Relaxed surfaces of Hg2MgCdTe4 (I-42m)

Miller indices refer to the conventional cell with roughly a = 6.5 Å, c = 13.0 Å. A slab's termination, or an adsorbate's site, needn't be the most stable one. Unless it was free, the lattice is the bulk crystal's, which may come from another functional.

A (001) slab (2 Cd, 4 Hg, 2 Mg and 8 Te atoms), relaxed in r2SCAN+rVV10:
16
Lattice="6.5127 0 0 0 6.5127 0 0 0 27.334" pbc="T T F"
Hg 0 3.256 8.649
Te 4.636 1.405 8.757
Te 1.877 5.107 8.757
Cd 0 0 10.426
Mg 3.256 3.256 10.404
Te 1.568 1.729 12.032
Te 4.944 4.783 12.032
Hg 3.256 0 13.437
Hg 0 3.256 13.897
Te 4.825 1.527 15.302
Te 1.688 4.986 15.302
Mg 0 0 16.93
Cd 3.256 3.256 16.908
Te 1.379 1.851 18.577
Te 5.133 4.662 18.577
Hg 3.256 0 18.685

A (001) slab (2 Cd, 4 Hg, 2 Mg and 8 Te atoms), relaxed in r2SCAN+rVV10 with the first 8 atoms held:
16
Lattice="6.5127 0 0 0 6.5127 0 0 0 25.7398" pbc="T T F"
Hg 3.256 0 10.429
Hg 0 3.256 10.429
Te 4.868 1.645 12.073
Te 1.645 4.868 12.073
Cd 0 0 13.667
Mg 3.256 3.256 13.667
Te 1.645 1.645 15.261
Te 4.868 4.868 15.261
Cd 3.256 3.256 5.824
Te 1.749 1.749 8.795
Te 4.763 4.763 8.795
Mg 0 0 9.837
Hg 3.256 0 16.958
Hg 0 3.256 16.958
Te 5.525 0.988 18.55
Te 0.988 5.525 18.55

A (110) slab (3 Cd, 6 Hg, 3 Mg and 12 Te atoms), relaxed in r2SCAN+rVV10 with the first 8 atoms held:
24
Lattice="7.9473 0 0 -2.6102 7.5064 0 0 0 25.9165" pbc="T T F"
Hg 3.974 0 11.819
Te 3.968 2.829 11.795
Hg -1.305 3.753 11.819
Te -1.311 6.583 11.842
Mg 0 0 14.121
Te 0.021 2.781 14.121
Cd 2.669 3.753 14.121
Te 2.717 6.573 14.121
Te 3.866 2.902 7.027
Te -1.389 6.638 6.991
Hg 3.595 0.272 7.83
Hg 6.261 4.021 7.83
Mg 2.726 3.712 9.425
Cd -2.537 7.455 9.42
Te 0.097 2.781 9.559
Te 2.742 6.502 9.559
Te 4.018 2.793 16.41
Te -1.261 6.547 16.354
Hg -1.203 3.684 16.55
Hg 1.462 7.433 16.55
Cd 7.576 0.264 18.154
Mg 2.301 4.014 18.163
Te -0.069 2.895 18.982
Te 2.58 6.62 18.982

A (102) slab (5 Cd, 10 Hg, 5 Mg and 20 Te atoms), relaxed in r2SCAN+rVV10:
40
Lattice="6.5127 0 0 0 18.3702 0 0 0 23.6241" pbc="T T F"
Te 1.544 0.029 7.047
Te 1.601 4.615 6.953
Te 1.576 9.242 7.015
Te 1.587 13.779 6.979
Cd 2.886 2.319 7.827
Hg 2.875 6.93 7.803
Mg 2.886 11.513 7.803
Hg 2.863 16.1 7.822
Hg 0.26 4.605 9.396
Cd 0.117 9.192 9.416
Hg 0.268 13.771 9.436
Mg 0.089 18.366 9.411
Te 5.051 2.309 9.538
Te 5.008 11.509 9.521
Te 5.039 16.061 9.543
Te 5.015 6.871 9.566
Te 1.697 18.351 11.738
Hg 3.357 2.298 11.808
Te 1.724 4.622 11.838
Mg 3.388 6.876 11.812
Te 1.724 9.13 11.786
Hg 3.357 11.454 11.816
Cd 3.374 16.061 11.812
Te 1.697 13.771 11.886
Te 5.008 2.244 14.103
Te 5.015 6.882 14.058
Te 5.051 11.444 14.086
Te 5.039 16.062 14.081
Cd 0.117 4.561 14.208
Hg 0.26 9.148 14.229
Mg 0.089 13.757 14.213
Hg 0.268 18.352 14.188
Mg 2.886 2.239 15.821
Hg 2.875 6.823 15.821
Cd 2.886 11.434 15.798
Hg 2.863 16.023 15.802
Te 1.576 4.511 16.609
Te 1.544 13.724 16.577
Te 1.587 18.343 16.645
Te 1.601 9.138 16.671
